Relaxed crystal structures

Sm5Ir3 (P4/ncc), relaxed in r2SCAN:
{"group": "P4/ncc", "origin": 2, "cell": {"a": 11.066, "c": 6.48}, "sites": [["Sm", "4b", 0.75, 0.25, 0], ["Sm", "16g", 0.0424, 0.1601, 0.113], ["Ir", "4c", 0.25, 0.25, 0.3708], ["Ir", "8f", 0.0967, 0.9033, 0.25]]}

La5Ir3 (P4/ncc), relaxed in r2SCAN:
{"group": "P4/ncc", "origin": 2, "cell": {"a": 11.437, "c": 6.64}, "sites": [["La", "4b", 0.75, 0.25, 0], ["La", "16g", 0.0435, 0.1572, 0.0991], ["Ir", "4c", 0.25, 0.25, 0.3629], ["Ir", "8f", 0.0963, 0.9037, 0.25]]}

Lu5Co3 (P4/ncc), relaxed in r2SCAN:
{"group": "P4/ncc", "origin": 2, "cell": {"a": 10.374, "c": 6.098}, "sites": [["Lu", "4b", 0.75, 0.25, 0], ["Lu", "16g", 0.0405, 0.1645, 0.1234], ["Co", "4c", 0.25, 0.25, 0.3633], ["Co", "8f", 0.0954, 0.9046, 0.25]]}

Lu5Co3 (P4/ncc), relaxed in PBEsol:
{"group": "P4/ncc", "origin": 2, "cell": {"a": 10.227, "c": 5.955}, "sites": [["Lu", "4b", 0.75, 0.25, 0], ["Lu", "16g", 0.0409, 0.1631, 0.1231], ["Co", "4c", 0.25, 0.25, 0.3663], ["Co", "8f", 0.096, 0.904, 0.25]]}

La5Rh3 (P4/ncc), relaxed in r2SCAN:
{"group": "P4/ncc", "origin": 2, "cell": {"a": 11.459, "c": 6.599}, "sites": [["La", "4b", 0.75, 0.25, 0], ["La", "16g", 0.0422, 0.1569, 0.0957], ["Rh", "4c", 0.25, 0.25, 0.356], ["Rh", "8f", 0.0941, 0.9059, 0.25]]}

La5Rh3 (I-4), relaxed in r2SCAN:
{"group": "I-4", "cell": {"a": 20.139, "c": 8.987}, "sites": [["La", "8g", 0.9809, 0.9084, 0.669], ["La", "8g", 0.3806, 0.7067, 0.679], ["La", "8g", 0.7798, 0.5109, 0.6735], ["La", "8g", 0.1779, 0.314, 0.6712], ["La", "8g", 0.5785, 0.1105, 0.6835], ["La", "8g", 0.1328, 0.9587, 0.924], ["La", "8g", 0.5257, 0.7613, 0.9303], ["La", "8g", 0.9301, 0.5633, 0.9175], ["La", "8g", 0.3311, 0.3604, 0.9245], ["La", "8g", 0.7302, 0.1561, 0.9267], ["Rh", "8g", 0.392, 0.7974, 0.0032], ["Rh", "8g", 0.106, 0.2044, 0.7464], ["Rh", "8g", 0.1046, 0.8254, 0.8776], ["Rh", "8g", 0.5015, 0.6224, 0.8647], ["Rh", "8g", 0.9008, 0.4253, 0.8919], ["Rh", "8g", 0.6959, 0.0272, 0.8677]]}

La5Ir3 (I-4), relaxed in r2SCAN:
{"group": "I-4", "cell": {"a": 20.161, "c": 8.99}, "sites": [["La", "8g", 0.9825, 0.9091, 0.6716], ["La", "8g", 0.3831, 0.7067, 0.6844], ["La", "8g", 0.7813, 0.511, 0.6741], ["La", "8g", 0.1799, 0.3158, 0.6748], ["La", "8g", 0.5808, 0.1111, 0.6897], ["La", "8g", 0.1342, 0.9592, 0.9264], ["La", "8g", 0.527, 0.7625, 0.9353], ["La", "8g", 0.9322, 0.5642, 0.918], ["La", "8g", 0.3337, 0.3614, 0.9269], ["La", "8g", 0.7332, 0.1563, 0.9325], ["Ir", "8g", 0.3921, 0.7975, 0.0038], ["Ir", "8g", 0.1051, 0.2044, 0.7442], ["Ir", "8g", 0.1047, 0.8244, 0.8789], ["Ir", "8g", 0.5015, 0.623, 0.8657], ["Ir", "8g", 0.9013, 0.4253, 0.8927], ["Ir", "8g", 0.6949, 0.0277, 0.8674]]}

La5Rh3 (Pnma), relaxed in r2SCAN:
{"group": "Pnma", "cell": {"a": 12.339, "b": 8.554, "c": 8.456}, "sites": [["La", "8d", 0.401, 0.0129, 0.1625], ["La", "4c", 0.1997, 0.25, 0.3412], ["La", "4c", 0.5003, 0.25, 0.5161], ["La", "4c", 0.2914, 0.25, 0.8259], ["Rh", "8d", 0.1755, 1.0044, 0.0044], ["Rh", "4c", 0.0027, 0.25, 0.5264]]}
